Relaxed structures: F-43m HoNiSb(110) on Fd-3m Ge(110)

3 cells of HoNiSb(110) on 4 of Ge(110), with [1-1-2] along [1-10]; the film is strained by +4.2% and +4.2% in the plane and −2.6% along its normal. The learned potential PET-MAD placed the film on the substrate, for up to three pairs of terminations. DFT then relaxed up to 6 Å on each side of the interface, with the rest of the substrate held and the rest of the film rigid, and the same atoms of each slab alone.

The interface (88 Ge, 8 H, 30 Ho, 30 Ni and 30 Sb atoms), relaxed in r2SCAN+rVV10:
186
Lattice="8.0016 0 0 0 11.316 0 0 0 57.6" pbc="T T F"
H 0.011 1.942 7.228
H 4.012 1.942 7.228
H 2.002 5.136 7.224
H 6.002 5.136 7.224
H 0.011 7.6 7.228
H 4.012 7.6 7.228
H 2.002 10.794 7.224
H 6.002 10.794 7.224
Ge 0.004 2.852 8.469
Ge 4.005 2.852 8.469
Ge 2.004 4.229 8.469
Ge 6.005 4.229 8.469
Ge 0.004 8.509 8.469
Ge 4.005 8.509 8.469
Ge 2.004 9.887 8.469
Ge 6.005 9.887 8.469
Ge 2.004 0.001 10.441
Ge 6.005 0.001 10.441
Ge 0.004 1.418 10.44
Ge 4.005 1.418 10.44
Ge 2.004 5.659 10.441
Ge 6.005 5.659 10.441
Ge 0.004 7.076 10.44
Ge 4.005 7.076 10.44
Ge 0.002 2.829 12.443
Ge 4.003 2.829 12.443
Ge 2.003 4.246 12.443
Ge 6.004 4.246 12.443
Ge 0.002 8.487 12.443
Ge 4.003 8.487 12.443
Ge 2.003 9.904 12.443
Ge 6.004 9.904 12.443
Ge 2 0 14.444
Ge 6.001 0 14.444
Ge 0 1.414 14.444
Ge 4.001 1.414 14.444
Ge 2 5.658 14.444
Ge 6.001 5.658 14.444
Ge 0 7.073 14.444
Ge 4.001 7.073 14.444
Ge 0 2.829 16.444
Ge 4.001 2.829 16.444
Ge 2 4.244 16.444
Ge 6.001 4.244 16.444
Ge 0 8.487 16.444
Ge 4.001 8.487 16.444
Ge 2 9.902 16.444
Ge 6.001 9.902 16.444
Ge 2 0 18.445
Ge 6.001 0 18.445
Ge 0 1.414 18.445
Ge 4.001 1.414 18.445
Ge 2 5.658 18.445
Ge 6.001 5.658 18.445
Ge 0 7.073 18.445
Ge 4.001 7.073 18.445
Ge 0 2.829 20.445
Ge 4.001 2.829 20.445
Ge 2 4.244 20.445
Ge 6.001 4.244 20.445
Ge 0 8.487 20.445
Ge 4.001 8.487 20.445
Ge 2 9.902 20.445
Ge 6.001 9.902 20.445
Ge 2 0 22.445
Ge 6.001 0 22.445
Ge 0 1.414 22.445
Ge 4.001 1.414 22.445
Ge 2 5.658 22.445
Ge 6.001 5.658 22.445
Ge 0 7.073 22.445
Ge 4.001 7.073 22.445
Ge 1.944 4.099 24.356
Ge 5.989 4.21 24.431
Ge 0 8.566 24.421
Ge 4.015 8.562 24.386
Ge 7.929 2.726 24.498
Ge 4.009 2.775 24.499
Ge 2.017 9.974 24.494
Ge 6.004 9.978 24.508
Ge 1.927 5.669 26.16
Ge 3.945 6.991 26.205
Ge 6.01 5.707 26.354
Ge 7.962 7.151 26.383
Ge 2.033 0.102 26.535
Ge 7.978 1.405 26.615
Ge 4.075 1.496 26.645
Ge 5.97 11.181 26.701
Ge 3.439 7.965 28.333
Ge 6.273 4.391 28.408
Ge 2.009 4.711 28.358
Ge 1.788 9.774 28.366
Ge 0.195 2.835 28.641
Ge 4.152 3.103 28.602
Ge 7.918 8.142 28.648
Ge 5.689 9.6 28.731
Ni 1.678 6.674 29.749
Ho 7.729 11.197 30.541
Sb 7.55 5.437 30.744
Ho 5.021 7.554 30.731
Sb 5.102 1.724 30.874
Ni 7.646 2.565 30.901
Ho 2.249 3.673 30.885
Ni 5.092 10.387 30.89
Sb 2.55 9.542 30.95
Ho 1.043 7.457 32.735
Sb 0.961 1.738 32.944
Sb 3.748 5.561 32.915
Ni 6.42 6.535 32.866
Sb 6.407 9.397 32.896
Ni 1.011 10.294 32.883
Ni 3.744 2.733 32.955
Ho 6.335 3.689 33.001
Ho 3.68 0.026 33.056
Sb 7.724 5.616 35.043
Ni 2.361 6.54 35.027
Sb 2.338 9.323 35.047
Sb 5.05 1.822 35.129
Ni 7.723 2.73 35.109
Ho 2.338 3.712 35.068
Ho 5.026 7.489 35.054
Ni 5.067 10.267 35.106
Ho 7.673 11.241 35.096
Sb 1.039 1.808 37.225
Ni 3.72 2.742 37.226
Ho 6.347 3.712 37.226
Sb 3.707 5.58 37.225
Ni 6.387 6.514 37.226
Ho 1.012 7.484 37.226
Sb 6.374 9.352 37.225
Ni 1.053 10.286 37.226
Ho 3.68 11.256 37.226
Sb 5.04 1.808 39.386
Ni 7.721 2.742 39.387
Ho 2.346 3.712 39.387
Sb 7.707 5.58 39.386
Ni 2.386 6.514 39.387
Ho 5.013 7.484 39.387
Sb 2.373 9.352 39.386
Ni 5.053 10.286 39.387
Ho 7.68 11.256 39.387
Sb 1.039 1.808 41.547
Ni 3.72 2.742 41.548
Ho 6.347 3.712 41.548
Sb 3.707 5.58 41.547
Ni 6.387 6.514 41.548
Ho 1.012 7.484 41.548
Sb 6.374 9.352 41.547
Ni 1.053 10.286 41.548
Ho 3.68 11.256 41.548
Sb 5.04 1.808 43.708
Ni 7.721 2.742 43.709
Ho 2.346 3.712 43.709
Sb 7.707 5.58 43.708
Ni 2.386 6.514 43.709
Ho 5.013 7.484 43.709
Sb 2.373 9.352 43.708
Ni 5.053 10.286 43.709
Ho 7.68 11.256 43.709
Sb 1.039 1.808 45.869
Ni 3.72 2.742 45.87
Ho 6.347 3.712 45.87
Sb 3.707 5.58 45.869
Ni 6.387 6.514 45.87
Ho 1.012 7.484 45.87
Sb 6.374 9.352 45.869
Ni 1.053 10.286 45.87
Ho 3.68 11.256 45.87
Sb 5.044 1.803 48.074
Ni 7.697 2.756 48.065
Ho 2.337 3.717 48.055
Sb 7.711 5.575 48.074
Ni 2.362 6.528 48.065
Ho 5.005 7.489 48.055
Sb 2.377 9.347 48.074
Ni 5.03 10.3 48.065
Ho 7.672 11.261 48.055
Ni 3.657 2.776 50.049
Ni 6.324 6.548 50.049
Ni 0.99 10.32 50.049
Ho 6.362 3.697 50.222
Ho 1.028 7.469 50.222
Ho 3.695 11.241 50.222
Sb 1.093 1.767 50.296
Sb 3.76 5.538 50.296
Sb 6.427 9.31 50.296

The strained slab of F-43m HoNiSb(110) alone (30 Ho, 30 Ni and 30 Sb atoms), relaxed in r2SCAN+rVV10:
90
Lattice="8.0016 0 0 0 11.316 0 0 0 33.6" pbc="T T F"
Sb 5.058 1.761 7.058
Sb 7.725 5.533 7.058
Sb 2.39 9.305 7.058
Ho 2.315 3.7 7.162
Ho 4.983 7.472 7.162
Ho 7.65 11.244 7.163
Ni 7.666 2.745 7.33
Ni 2.331 6.516 7.33
Ni 4.998 10.288 7.33
Sb 1.022 1.786 9.25
Ho 6.303 3.712 9.25
Sb 3.689 5.558 9.25
Sb 6.356 9.33 9.25
Ho 3.635 11.256 9.25
Ni 3.627 2.779 9.253
Ni 6.295 6.551 9.253
Ho 0.968 7.484 9.25
Ni 0.96 10.323 9.253
Sb 5.002 1.802 11.412
Ni 7.703 2.725 11.42
Ho 2.308 3.709 11.413
Sb 7.669 5.574 11.412
Ni 2.369 6.497 11.42
Ho 4.975 7.481 11.413
Sb 2.335 9.346 11.412
Ni 5.036 10.269 11.42
Ho 7.642 11.253 11.413
Sb 1.012 1.797 13.562
Ni 3.692 2.731 13.563
Ho 6.319 3.701 13.563
Sb 3.679 5.569 13.562
Ni 6.359 6.503 13.563
Ho 0.985 7.473 13.563
Sb 6.346 9.341 13.562
Ni 1.025 10.275 13.563
Ho 3.652 11.245 13.563
Sb 5.013 1.797 15.723
Ni 7.693 2.731 15.724
Ho 2.318 3.701 15.724
Sb 7.68 5.569 15.723
Ni 2.358 6.503 15.724
Ho 4.986 7.473 15.724
Sb 2.345 9.341 15.723
Ni 5.026 10.275 15.724
Ho 7.653 11.245 15.724
Sb 1.012 1.797 17.884
Ni 3.692 2.731 17.885
Ho 6.319 3.701 17.885
Sb 3.679 5.569 17.884
Ni 6.359 6.503 17.885
Ho 0.985 7.473 17.885
Sb 6.346 9.341 17.884
Ni 1.025 10.275 17.885
Ho 3.652 11.245 17.885
Sb 5.013 1.797 20.045
Ni 7.693 2.731 20.046
Ho 2.318 3.701 20.046
Sb 7.68 5.569 20.045
Ni 2.358 6.503 20.046
Ho 4.986 7.473 20.046
Sb 2.345 9.341 20.045
Ni 5.026 10.275 20.046
Ho 7.653 11.245 20.046
Sb 1.012 1.797 22.206
Ni 3.692 2.731 22.207
Ho 6.319 3.701 22.207
Sb 3.679 5.569 22.206
Ni 6.359 6.503 22.207
Ho 0.985 7.473 22.207
Sb 6.346 9.341 22.206
Ni 1.025 10.275 22.207
Ho 3.652 11.245 22.207
Sb 5.017 1.792 24.411
Ni 7.669 2.745 24.402
Ho 2.31 3.706 24.392
Sb 7.684 5.564 24.411
Ni 2.335 6.517 24.402
Ho 4.977 7.478 24.392
Sb 2.349 9.336 24.411
Ni 5.002 10.289 24.402
Ho 7.644 11.25 24.392
Ni 3.63 2.765 26.387
Ni 6.297 6.537 26.387
Ni 0.962 10.309 26.387
Sb 1.065 1.756 26.633
Ho 6.335 3.686 26.559
Sb 3.732 5.527 26.633
Ho 1 7.458 26.559
Sb 6.399 9.3 26.633
Ho 3.668 11.23 26.559
